Relaxed structures from a DFT study of these cases:
- the reaction Si(nPr)Cl3 → SiC3H7Cl2* + Cl* (Si(nPr)Cl3 = trichloro(propyl)silane) on amorphous HfO2 with 6.7 OH per nm²
- the reaction Si(nPr)Cl3 → Si(nPr)Cl2* + Cl* (Si(nPr)Cl3 = trichloro(propyl)silane) on amorphous HfO2 with 6.7 OH per nm²
- the reaction O-H* + Si(nPr)Cl3 → O-Si(nPr)Cl2* + HCl (Si(nPr)Cl3 = trichloro(propyl)silane) on amorphous HfO2 with 6.7 OH per nm²
- trichloro(propyl)silane adsorbed on amorphous HfO2 with 6.7 OH per nm²

They can include metastable forms and reference structures, such as a clean host or a free molecule. Learned potentials proposed many of the starting structures, and made any amorphous part.

A slab (C3Cl3H21Hf28O63Si), relaxed in r2SCAN+rVV10 with the first 49 atoms held:
119
Lattice="11.0452 0 0 -0.3012 10.8186 0 0 0 35" pbc="T T F"
H 3.936 6.808 6
O 4.146 7.474 6.655
H 0.503 1.544 7.021
H 2.618 3.776 7.006
O 1.034 0.885 7.479
O 1.971 3.436 7.627
H 6.892 8.544 7.691
O 1.544 9.102 7.87
O 9.528 8.735 8.066
Hf 3.057 7.979 8.209
H 4.377 10.627 8.22
O 2.018 6.307 8.3
O 4.565 9.685 8.312
O 6.901 8.256 8.61
Hf -0.088 9.996 8.558
O 10.165 4.413 8.75
Hf 2.333 1.742 8.914
O 4.261 1.958 8.916
Hf 1.026 4.792 8.981
H 6.879 6.044 8.958
O 9.872 0.572 9.287
O 6.962 5.309 9.578
O 7.57 2.533 9.751
Hf 8.725 8.243 9.782
O 1.72 0.124 9.932
Hf 5.617 9.168 10.042
O 1.548 3.061 10.13
Hf 8.717 4.309 10.109
O 3.958 7.954 10.117
Hf 5.618 2.347 10.356
O 9.403 6.454 10.39
O 10.53 9.066 10.431
O 5.564 0.263 10.567
Hf 8.797 1.012 10.78
O 7.66 9.826 10.836
O 0.983 5.385 10.872
O 5.046 4.194 10.951
O 6.887 7.56 10.973
O 9.74 2.813 11.216
Hf 6.206 5.764 11.69
O 1.466 8.172 11.661
Hf 0.732 10.249 11.7
Hf -0.152 6.857 11.828
Hf 0.517 3.438 11.92
O 7.726 4.499 11.956
O 4.279 2.08 12.061
O 6.846 1.814 12.203
Hf 3.387 7.977 12.179
O 5.192 9.052 12.168
O 9.972 0.16 12.251
O 0.987 1.481 12.341
O 4.172 6.113 12.327
Hf 5.156 0.301 12.637
O 10.3 5.037 12.598
O 2.798 10.178 12.552
Hf 7.382 8.697 12.748
Hf 4.023 4.004 12.765
O 9.407 8.091 12.792
O 2.086 3.874 13.166
O 6.734 6.886 13.468
O 6.691 10.457 13.494
Hf 7.48 3.13 13.602
O 5.77 4.246 13.606
O 0.454 9.903 13.729
O 0.393 6.871 13.92
Hf 10.794 1.063 13.984
O 8.859 1.719 14.217
O -0.072 3.153 14.238
O 3.02 8.108 14.242
O 4.437 0.146 14.535
Hf 10.23 5.15 14.584
Hf 10.158 8.591 14.748
O 8.283 4.698 14.8
O 7.944 8.763 14.84
Hf 2.251 10.086 14.762
H 5.791 4.877 14.917
O 3.205 5.197 15.022
Hf 7.919 0.145 15.141
O 1.57 1.222 15.077
O 6.564 1.865 15.082
Hf 1.861 3.329 15.171
O 3.898 2.855 15.301
Hf 7.425 6.691 15.378
Hf 1.936 6.799 15.377
O 9.632 10.521 15.386
O 9.465 6.835 15.619
O 0.751 5.05 15.825
O 5.879 5.319 15.837
O 0.997 8.622 15.863
Hf 4.931 1.334 16.086
O 3.118 10.689 16.714
O 6.255 10.701 16.721
Hf 4.198 4.673 16.811
O 6.678 7.633 16.982
H 6.141 9.767 16.98
O 2.969 6.463 17.171
Cl 9.056 2.525 17.256
O 2.368 3.575 17.253
H 2.512 10.766 17.456
O 5.09 2.817 17.599
H 6.099 7.121 17.569
H 1.693 4.115 17.678
H 10.32 10.632 17.724
H 3.18 6.925 17.985
H 9.109 8.447 18.039
H -0.183 8.272 18.193
H 5.692 2.846 18.348
O 4.93 5.542 18.487
C 9.978 8.723 18.645
C 10.124 10.237 18.726
H 7.969 10.541 18.773
H 5.618 5.161 19.035
Si 9.137 1.903 19.208
C 9.162 0.069 19.311
H -0.06 10.503 19.347
H 9.832 8.286 19.637
Cl 7.464 2.671 20.14
Cl 10.777 2.764 20.06
H 8.721 10.6 20.359

A slab (C3Cl3H21Hf28O63Si), relaxed in r2SCAN+rVV10 with the first 49 atoms held:
119
Lattice="11.0452 0 0 -0.3012 10.8186 0 0 0 35" pbc="T T F"
H 3.936 6.808 6
O 4.146 7.474 6.655
H 0.503 1.544 7.021
H 2.618 3.776 7.006
O 1.034 0.885 7.479
O 1.971 3.436 7.627
H 6.892 8.544 7.691
O 1.544 9.102 7.87
O 9.528 8.735 8.066
Hf 3.057 7.979 8.209
H 4.377 10.627 8.22
O 2.018 6.307 8.3
O 4.565 9.685 8.312
O 6.901 8.256 8.61
Hf -0.088 9.996 8.558
O 10.165 4.413 8.75
Hf 2.333 1.742 8.914
O 4.261 1.958 8.916
Hf 1.026 4.792 8.981
H 6.879 6.044 8.958
O 9.872 0.572 9.287
O 6.962 5.309 9.578
O 7.57 2.533 9.751
Hf 8.725 8.243 9.782
O 1.72 0.124 9.932
Hf 5.617 9.168 10.042
O 1.548 3.061 10.13
Hf 8.717 4.309 10.109
O 3.958 7.954 10.117
Hf 5.618 2.347 10.356
O 9.403 6.454 10.39
O 10.53 9.066 10.431
O 5.564 0.263 10.567
Hf 8.797 1.012 10.78
O 7.66 9.826 10.836
O 0.983 5.385 10.872
O 5.046 4.194 10.951
O 6.887 7.56 10.973
O 9.74 2.813 11.216
Hf 6.206 5.764 11.69
O 1.466 8.172 11.661
Hf 0.732 10.249 11.7
Hf -0.152 6.857 11.828
Hf 0.517 3.438 11.92
O 7.726 4.499 11.956
O 4.279 2.08 12.061
O 6.846 1.814 12.203
Hf 3.387 7.977 12.179
O 5.192 9.052 12.168
O 9.944 0.177 12.266
O 0.977 1.477 12.334
O 4.175 6.117 12.334
Hf 5.188 0.311 12.647
O 10.281 5.037 12.573
O 2.786 10.176 12.551
Hf 4.025 3.997 12.769
O 9.402 8.108 12.805
Hf 7.383 8.673 12.767
O 2.083 3.887 13.153
O 6.773 6.849 13.486
O 6.709 10.441 13.518
Hf 7.465 3.125 13.608
O 5.772 4.273 13.608
O 0.438 9.904 13.724
O 0.409 6.855 13.893
Hf 10.768 1.064 13.979
O -0.087 3.154 14.196
O 3.018 8.111 14.249
O 8.841 1.738 14.32
O 4.427 0.124 14.523
Hf 10.223 5.147 14.552
Hf 2.241 10.087 14.745
O 8.266 4.718 14.812
Hf 10.151 8.61 14.763
H 5.752 4.916 14.9
O 7.9 8.723 14.903
O 6.479 1.856 14.964
O 3.176 5.212 15.011
O 1.556 1.23 15.058
Hf 1.832 3.322 15.142
Hf 7.899 0.137 15.189
O 3.878 2.901 15.241
Hf 7.45 6.645 15.426
Hf 1.91 6.811 15.364
O 9.609 10.522 15.355
O 9.493 6.827 15.548
O 0.725 5.043 15.814
O 5.825 5.353 15.833
O 0.975 8.618 15.854
Hf 4.896 1.357 16.057
O 3.124 10.676 16.683
O 6.563 0.149 16.785
Hf 4.146 4.665 16.757
H 5.46 8.336 16.939
O 6.229 7.756 16.98
O 3.016 6.504 17.132
O 2.34 3.56 17.214
O 5.056 2.837 17.523
H 2.597 10.652 17.488
O 7.888 6.399 17.607
H 6.199 10.423 17.598
H 1.673 4.083 17.671
H 8.778 6.177 17.892
H 3.103 6.914 17.998
Cl 8.681 9.166 18.141
H 5.436 2.945 18.399
Si 7.131 7.748 18.454
Cl 4.808 5.31 19.065
Cl 5.549 9.254 19.193
H 8.123 5.159 19.864
H 9.374 6.391 20.032
C 7.353 7.142 20.213
C 8.405 6.055 20.425
H 6.388 6.813 20.599
H 7.614 8.04 20.783
C 8.564 5.695 21.897
H 9.333 4.933 22.041
H 7.626 5.309 22.299
H 8.843 6.571 22.485

A slab (C3Cl3H21Hf28O63Si), relaxed in r2SCAN+rVV10 with the first 49 atoms held:
119
Lattice="11.0452 0 0 -0.3012 10.8186 0 0 0 35" pbc="T T F"
H 3.936 6.808 6
O 4.146 7.474 6.655
H 0.503 1.544 7.021
H 2.618 3.776 7.006
O 1.034 0.885 7.479
O 1.971 3.436 7.627
H 6.892 8.544 7.691
O 1.544 9.102 7.87
O 9.528 8.735 8.066
Hf 3.057 7.979 8.209
H 4.377 10.627 8.22
O 2.018 6.307 8.3
O 4.565 9.685 8.312
O 6.901 8.256 8.61
Hf -0.088 9.996 8.558
O 10.165 4.413 8.75
Hf 2.333 1.742 8.914
O 4.261 1.958 8.916
Hf 1.026 4.792 8.981
H 6.879 6.044 8.958
O 9.872 0.572 9.287
O 6.962 5.309 9.578
O 7.57 2.533 9.751
Hf 8.725 8.243 9.782
O 1.72 0.124 9.932
Hf 5.617 9.168 10.042
O 1.548 3.061 10.13
Hf 8.717 4.309 10.109
O 3.958 7.954 10.117
Hf 5.618 2.347 10.356
O 9.403 6.454 10.39
O 10.53 9.066 10.431
O 5.564 0.263 10.567
Hf 8.797 1.012 10.78
O 7.66 9.826 10.836
O 0.983 5.385 10.872
O 5.046 4.194 10.951
O 6.887 7.56 10.973
O 9.74 2.813 11.216
Hf 6.206 5.764 11.69
O 1.466 8.172 11.661
Hf 0.732 10.249 11.7
Hf -0.152 6.857 11.828
Hf 0.517 3.438 11.92
O 7.726 4.499 11.956
O 4.279 2.08 12.061
O 6.846 1.814 12.203
Hf 3.387 7.977 12.179
O 5.192 9.052 12.168
O 9.971 0.16 12.249
O 0.986 1.481 12.339
O 4.172 6.113 12.329
O 2.8 10.176 12.547
Hf 5.156 0.301 12.636
O 10.297 5.037 12.596
Hf 4.023 4.004 12.764
O 9.401 8.09 12.785
Hf 7.375 8.7 12.75
O 2.086 3.872 13.167
O 6.732 6.885 13.468
O 6.687 10.46 13.506
Hf 7.478 3.125 13.61
O 5.768 4.241 13.609
O 0.457 9.9 13.725
O 0.391 6.869 13.915
Hf 10.79 1.064 13.981
O 8.856 1.718 14.224
O -0.073 3.153 14.235
O 3.015 8.113 14.245
O 4.42 0.167 14.527
Hf 10.227 5.146 14.582
Hf 10.154 8.585 14.731
O 8.281 4.695 14.809
O 7.94 8.757 14.844
Hf 2.247 10.091 14.759
H 5.788 4.878 14.916
O 3.201 5.201 15.019
O 1.565 1.224 15.074
O 6.569 1.868 15.108
Hf 7.918 0.144 15.159
Hf 1.861 3.328 15.171
O 3.897 2.859 15.312
Hf 7.426 6.689 15.378
Hf 1.93 6.801 15.377
O 9.636 10.51 15.361
O 9.464 6.834 15.615
O 0.746 5.051 15.825
O 5.874 5.322 15.835
O 0.98 8.618 15.867
Hf 4.926 1.323 16.094
O 6.193 10.648 16.678
O 3.099 10.688 16.711
Hf 4.192 4.677 16.806
H 6.076 9.714 16.933
O 6.695 7.615 17.002
O 2.964 6.467 17.169
O 2.365 3.591 17.251
H 2.475 10.782 17.438
Cl 8.975 1.833 17.541
H 10.275 9.498 17.537
O 5.072 2.813 17.609
H 6.101 7.104 17.575
H 1.687 4.136 17.668
H 3.172 6.93 17.984
H 8.578 9.314 18.011
H 10.803 7.102 18.187
H 5.615 2.832 18.398
C 9.577 9.586 18.378
O 4.922 5.55 18.485
H 9.111 6.875 18.614
Si 9.926 0.543 18.86
Cl 0.816 1.197 18.983
H 5.608 5.182 19.044
C 10.081 7.195 19.002
C 10.008 8.633 19.503
H 10.376 6.515 19.803
H -0.061 8.938 19.893
H 9.304 8.703 20.336
Cl 9.033 0.865 20.67

A slab (C3Cl3H21Hf28O63Si), relaxed in r2SCAN+rVV10 with the first 49 atoms held:
119
Lattice="11.0452 0 0 -0.3012 10.8186 0 0 0 35" pbc="T T F"
H 3.936 6.808 6
O 4.146 7.474 6.655
H 0.503 1.544 7.021
H 2.618 3.776 7.006
O 1.034 0.885 7.479
O 1.971 3.436 7.627
H 6.892 8.544 7.691
O 1.544 9.102 7.87
O 9.528 8.735 8.066
Hf 3.057 7.979 8.209
H 4.377 10.627 8.22
O 2.018 6.307 8.3
O 4.565 9.685 8.312
O 6.901 8.256 8.61
Hf -0.088 9.996 8.558
O 10.165 4.413 8.75
Hf 2.333 1.742 8.914
O 4.261 1.958 8.916
Hf 1.026 4.792 8.981
H 6.879 6.044 8.958
O 9.872 0.572 9.287
O 6.962 5.309 9.578
O 7.57 2.533 9.751
Hf 8.725 8.243 9.782
O 1.72 0.124 9.932
Hf 5.617 9.168 10.042
O 1.548 3.061 10.13
Hf 8.717 4.309 10.109
O 3.958 7.954 10.117
Hf 5.618 2.347 10.356
O 9.403 6.454 10.39
O 10.53 9.066 10.431
O 5.564 0.263 10.567
Hf 8.797 1.012 10.78
O 7.66 9.826 10.836
O 0.983 5.385 10.872
O 5.046 4.194 10.951
O 6.887 7.56 10.973
O 9.74 2.813 11.216
Hf 6.206 5.764 11.69
O 1.466 8.172 11.661
Hf 0.732 10.249 11.7
Hf -0.152 6.857 11.828
Hf 0.517 3.438 11.92
O 7.726 4.499 11.956
O 4.279 2.08 12.061
O 6.846 1.814 12.203
Hf 3.387 7.977 12.179
O 5.192 9.052 12.168
O 9.944 0.176 12.266
O 0.976 1.477 12.335
O 4.175 6.116 12.333
O 2.786 10.176 12.55
Hf 5.186 0.311 12.646
O 10.28 5.036 12.571
Hf 4.027 3.998 12.772
O 9.399 8.109 12.806
Hf 7.38 8.671 12.77
O 2.083 3.889 13.153
O 6.772 6.848 13.489
O 6.707 10.44 13.521
Hf 7.466 3.124 13.608
O 5.773 4.271 13.612
O 0.439 9.906 13.724
O 0.412 6.854 13.886
Hf 10.766 1.063 13.979
O -0.088 3.153 14.195
O 3.02 8.115 14.247
O 8.84 1.735 14.321
O 4.423 0.131 14.522
Hf 10.226 5.146 14.549
Hf 2.242 10.089 14.745
O 8.269 4.718 14.811
Hf 10.151 8.611 14.758
H 5.761 4.899 14.916
O 7.899 8.719 14.912
O 6.481 1.857 14.97
O 3.179 5.213 15.011
O 1.554 1.23 15.058
Hf 1.831 3.321 15.14
Hf 7.895 0.135 15.192
O 3.877 2.901 15.24
Hf 7.453 6.639 15.43
Hf 1.91 6.813 15.358
O 9.607 10.519 15.36
O 9.5 6.827 15.541
O 0.728 5.045 15.812
O 5.833 5.337 15.848
O 0.972 8.616 15.851
Hf 4.895 1.359 16.059
O 3.122 10.677 16.683
O 6.553 0.142 16.784
Hf 4.139 4.666 16.761
O 6.219 7.715 16.989
H 5.398 8.222 16.963
O 3.034 6.529 17.115
O 2.337 3.554 17.21
O 5.056 2.841 17.525
H 2.597 10.647 17.488
O 7.953 6.438 17.6
H 6.173 10.388 17.575
H 1.671 4.067 17.68
H 8.884 6.33 17.812
H 3.094 6.915 17.995
Cl 8.617 9.207 18.219
H 5.402 2.938 18.416
Si 7.109 7.738 18.471
Cl 4.68 5.285 19.108
Cl 5.488 9.208 19.167
H 7.086 5.886 20.025
C 7.382 6.931 20.142
H 8.481 6.923 20.21
H 5.712 7.485 21.368
C 6.802 7.5 21.428
H 7.088 8.55 21.537
H 6.952 5.663 22.569
C 7.262 6.707 22.646
H 8.35 6.724 22.74
H 6.841 7.115 23.567

A slab (C3Cl3H21Hf28O63Si), relaxed in r2SCAN+rVV10 with the first 49 atoms held:
119
Lattice="11.0452 0 0 -0.3012 10.8186 0 0 0 35" pbc="T T F"
H 3.936 6.808 6
O 4.146 7.474 6.655
H 0.503 1.544 7.021
H 2.618 3.776 7.006
O 1.034 0.885 7.479
O 1.971 3.436 7.627
H 6.892 8.544 7.691
O 1.544 9.102 7.87
O 9.528 8.735 8.066
Hf 3.057 7.979 8.209
H 4.377 10.627 8.22
O 2.018 6.307 8.3
O 4.565 9.685 8.312
O 6.901 8.256 8.61
Hf -0.088 9.996 8.558
O 10.165 4.413 8.75
Hf 2.333 1.742 8.914
O 4.261 1.958 8.916
Hf 1.026 4.792 8.981
H 6.879 6.044 8.958
O 9.872 0.572 9.287
O 6.962 5.309 9.578
O 7.57 2.533 9.751
Hf 8.725 8.243 9.782
O 1.72 0.124 9.932
Hf 5.617 9.168 10.042
O 1.548 3.061 10.13
Hf 8.717 4.309 10.109
O 3.958 7.954 10.117
Hf 5.618 2.347 10.356
O 9.403 6.454 10.39
O 10.53 9.066 10.431
O 5.564 0.263 10.567
Hf 8.797 1.012 10.78
O 7.66 9.826 10.836
O 0.983 5.385 10.872
O 5.046 4.194 10.951
O 6.887 7.56 10.973
O 9.74 2.813 11.216
Hf 6.206 5.764 11.69
O 1.466 8.172 11.661
Hf 0.732 10.249 11.7
Hf -0.152 6.857 11.828
Hf 0.517 3.438 11.92
O 7.726 4.499 11.956
O 4.279 2.08 12.061
O 6.846 1.814 12.203
Hf 3.387 7.977 12.179
O 5.192 9.052 12.168
O 9.977 0.158 12.246
O 0.991 1.482 12.343
O 4.172 6.113 12.327
Hf 5.159 0.301 12.637
O 10.299 5.038 12.598
O 2.8 10.176 12.553
Hf 4.023 4.003 12.764
O 9.404 8.092 12.79
Hf 7.378 8.699 12.75
O 2.087 3.874 13.167
O 6.733 6.886 13.469
O 6.688 10.458 13.504
Hf 7.481 3.129 13.602
O 5.77 4.245 13.604
O 0.456 9.902 13.728
O 0.392 6.872 13.919
Hf 10.795 1.063 13.983
O 8.858 1.713 14.204
O -0.072 3.152 14.235
O 3.018 8.111 14.244
O 4.427 0.169 14.529
Hf 10.228 5.149 14.584
Hf 10.156 8.59 14.742
O 8.284 4.692 14.808
O 7.943 8.763 14.845
Hf 2.253 10.089 14.758
H 5.79 4.872 14.915
O 3.203 5.203 15.022
O 1.567 1.223 15.084
O 6.569 1.871 15.091
Hf 7.923 0.147 15.152
Hf 1.861 3.331 15.171
O 3.899 2.862 15.309
Hf 7.425 6.689 15.379
Hf 1.932 6.802 15.378
O 9.638 10.518 15.384
O 9.464 6.835 15.615
O 0.749 5.049 15.825
O 5.877 5.315 15.834
O 0.99 8.623 15.867
Hf 4.936 1.335 16.09
O 3.129 10.678 16.71
O 6.231 10.694 16.705
Hf 4.194 4.68 16.807
O 6.681 7.61 16.991
H 6.119 9.768 16.989
O 2.959 6.466 17.17
Cl 8.995 2.281 17.284
O 2.371 3.577 17.252
H 2.55 10.713 17.476
O 5.095 2.824 17.606
H 6.091 7.099 17.569
H 1.694 4.108 17.688
H 8.624 9.462 17.696
H -0.26 10.637 17.923
H 3.171 6.925 17.987
H 10.696 8.013 17.977
H 5.725 2.851 18.33
O 4.921 5.567 18.48
H 9.216 7.233 18.545
C 9.159 9.392 18.647
C 9.899 8.063 18.723
C 10.122 10.576 18.796
Si 9.673 1.424 19.032
H 5.584 5.189 19.059
H 8.39 9.429 19.423
H 10.353 7.934 19.709
H -0.279 10.425 19.673
Cl 0.008 2.722 19.799
Cl 8.062 1.372 20.295

A slab (C3Cl3H21Hf28O63Si), relaxed in r2SCAN+rVV10 with the first 49 atoms held:
119
Lattice="11.0452 0 0 -0.3012 10.8186 0 0 0 35" pbc="T T F"
H 3.936 6.808 6
O 4.146 7.474 6.655
H 0.503 1.544 7.021
H 2.618 3.776 7.006
O 1.034 0.885 7.479
O 1.971 3.436 7.627
H 6.892 8.544 7.691
O 1.544 9.102 7.87
O 9.528 8.735 8.066
Hf 3.057 7.979 8.209
H 4.377 10.627 8.22
O 2.018 6.307 8.3
O 4.565 9.685 8.312
O 6.901 8.256 8.61
Hf -0.088 9.996 8.558
O 10.165 4.413 8.75
Hf 2.333 1.742 8.914
O 4.261 1.958 8.916
Hf 1.026 4.792 8.981
H 6.879 6.044 8.958
O 9.872 0.572 9.287
O 6.962 5.309 9.578
O 7.57 2.533 9.751
Hf 8.725 8.243 9.782
O 1.72 0.124 9.932
Hf 5.617 9.168 10.042
O 1.548 3.061 10.13
Hf 8.717 4.309 10.109
O 3.958 7.954 10.117
Hf 5.618 2.347 10.356
O 9.403 6.454 10.39
O 10.53 9.066 10.431
O 5.564 0.263 10.567
Hf 8.797 1.012 10.78
O 7.66 9.826 10.836
O 0.983 5.385 10.872
O 5.046 4.194 10.951
O 6.887 7.56 10.973
O 9.74 2.813 11.216
Hf 6.206 5.764 11.69
O 1.466 8.172 11.661
Hf 0.732 10.249 11.7
Hf -0.152 6.857 11.828
Hf 0.517 3.438 11.92
O 7.726 4.499 11.956
O 4.279 2.08 12.061
O 6.846 1.814 12.203
Hf 3.387 7.977 12.179
O 5.192 9.052 12.168
O 9.97 0.16 12.252
O 0.986 1.481 12.342
O 4.172 6.113 12.328
O 2.797 10.177 12.549
Hf 5.158 0.301 12.637
O 10.298 5.037 12.597
Hf 7.38 8.698 12.749
Hf 4.023 4.004 12.766
O 9.405 8.091 12.79
O 2.086 3.874 13.166
O 6.736 6.885 13.469
O 6.691 10.458 13.499
Hf 7.479 3.129 13.605
O 5.77 4.248 13.607
O 0.453 9.904 13.727
O 0.393 6.87 13.918
Hf 10.793 1.062 13.985
O 8.859 1.719 14.222
O -0.074 3.152 14.238
O 3.02 8.108 14.242
O 4.431 0.149 14.531
Hf 10.228 5.148 14.584
Hf 10.158 8.59 14.742
O 8.283 4.695 14.809
O 7.943 8.762 14.842
Hf 2.25 10.085 14.759
H 5.789 4.884 14.917
O 3.203 5.199 15.02
Hf 7.919 0.146 15.149
O 1.569 1.222 15.076
O 6.56 1.865 15.081
Hf 1.86 3.328 15.169
O 3.896 2.856 15.295
Hf 7.426 6.693 15.38
Hf 1.934 6.8 15.375
O 9.633 10.515 15.384
O 9.466 6.836 15.62
O 0.749 5.05 15.825
O 5.875 5.326 15.836
O 0.995 8.623 15.857
Hf 4.928 1.332 16.083
O 3.114 10.687 16.712
O 6.235 10.689 16.71
Hf 4.195 4.676 16.808
O 6.691 7.632 16.993
H 6.112 9.755 16.964
O 2.965 6.467 17.17
Cl 8.992 2.236 17.347
O 2.365 3.58 17.251
H 2.509 10.762 17.455
O 5.079 2.821 17.592
H 6.109 7.121 17.577
H 1.691 4.132 17.665
H 10.569 10.265 17.716
H 3.182 6.925 17.985
H 9.727 7.917 18.092
H 5.664 2.818 18.354
H 0.405 8.059 18.428
O 4.919 5.547 18.488
H 8.181 9.929 18.475
C 10.347 9.899 18.724
C 10.461 8.38 18.757
H 5.589 5.158 19.053
C 8.942 10.354 19.142
Si 8.988 1.355 19.205
H 0.043 10.343 19.396
H 10.284 7.998 19.766
Cl 7.175 1.805 20.071
H 8.703 9.978 20.145
Cl 10.438 2.287 20.296

A slab (C3Cl3H21Hf28O63Si), relaxed in r2SCAN+rVV10 with the first 49 atoms held:
119
Lattice="11.0452 0 0 -0.3012 10.8186 0 0 0 35" pbc="T T F"
H 3.936 6.808 6
O 4.146 7.474 6.655
H 0.503 1.544 7.021
H 2.618 3.776 7.006
O 1.034 0.885 7.479
O 1.971 3.436 7.627
H 6.892 8.544 7.691
O 1.544 9.102 7.87
O 9.528 8.735 8.066
Hf 3.057 7.979 8.209
H 4.377 10.627 8.22
O 2.018 6.307 8.3
O 4.565 9.685 8.312
O 6.901 8.256 8.61
Hf -0.088 9.996 8.558
O 10.165 4.413 8.75
Hf 2.333 1.742 8.914
O 4.261 1.958 8.916
Hf 1.026 4.792 8.981
H 6.879 6.044 8.958
O 9.872 0.572 9.287
O 6.962 5.309 9.578
O 7.57 2.533 9.751
Hf 8.725 8.243 9.782
O 1.72 0.124 9.932
Hf 5.617 9.168 10.042
O 1.548 3.061 10.13
Hf 8.717 4.309 10.109
O 3.958 7.954 10.117
Hf 5.618 2.347 10.356
O 9.403 6.454 10.39
O 10.53 9.066 10.431
O 5.564 0.263 10.567
Hf 8.797 1.012 10.78
O 7.66 9.826 10.836
O 0.983 5.385 10.872
O 5.046 4.194 10.951
O 6.887 7.56 10.973
O 9.74 2.813 11.216
Hf 6.206 5.764 11.69
O 1.466 8.172 11.661
Hf 0.732 10.249 11.7
Hf -0.152 6.857 11.828
Hf 0.517 3.438 11.92
O 7.726 4.499 11.956
O 4.279 2.08 12.061
O 6.846 1.814 12.203
Hf 3.387 7.977 12.179
O 5.192 9.052 12.168
O 10.005 0.165 12.219
O 4.179 6.135 12.345
O 1.012 1.496 12.359
O 10.288 5.049 12.603
O 2.784 10.176 12.579
Hf 5.221 0.315 12.67
Hf 4.023 3.953 12.796
O 9.408 8.114 12.842
Hf 7.381 8.716 12.784
O 2.053 4.037 13.141
O 6.814 6.872 13.436
Hf 7.453 3.16 13.572
O 5.787 4.379 13.597
O 6.721 10.447 13.609
O 0.438 9.901 13.737
O 0.424 6.84 13.925
Hf 10.759 1.057 13.97
O 8.825 1.747 14.14
O -0.065 3.147 14.181
O 3.003 8.099 14.267
O 4.452 0.089 14.546
Hf 10.286 5.123 14.593
O 3.841 2.803 14.7
Hf 2.251 10.077 14.74
O 8.303 4.741 14.772
H 5.694 5.139 14.77
Hf 10.148 8.611 14.773
O 6.428 1.892 14.926
O 7.905 8.653 14.979
O 1.525 1.233 15.082
Hf 1.863 3.308 15.065
O 3.224 5.233 15.111
Hf 7.882 0.352 15.295
Hf 7.555 6.63 15.308
O 9.559 10.521 15.325
Hf 1.905 6.818 15.393
O 9.572 6.81 15.647
O 5.789 5.624 15.708
O 0.81 4.971 15.843
Hf 4.721 1.525 15.94
O 0.979 8.624 15.883
O 3.038 10.815 16.672
O 6.335 0.077 16.83
Hf 4.268 4.897 16.801
O 2.869 3.216 17.043
Cl 8.664 2.083 17.136
O 5.457 3.17 17.13
H 6.43 3.192 17.121
O 2.946 6.527 17.25
H 2.707 0.101 17.388
O 7.263 6.8 17.456
H 8.476 9.406 17.589
H 2.352 3.094 17.846
H 6.426 6.423 17.926
H 3.077 7.11 18.003
H 7.677 7.47 18.009
H 10.496 0.174 18.378
H -0.252 9.329 18.416
Si 5.969 10.524 18.399
O 5.212 5.669 18.477
Cl 5.027 8.71 18.664
C 8.646 9.532 18.668
C 10.076 10.022 18.862
H 5.628 4.986 19.013
H 8.55 8.538 19.127
H 8.264 0.674 19.271
C 7.59 10.465 19.288
Cl 5.038 1.055 19.38
H 10.306 10.13 19.925
H 7.404 10.202 20.333
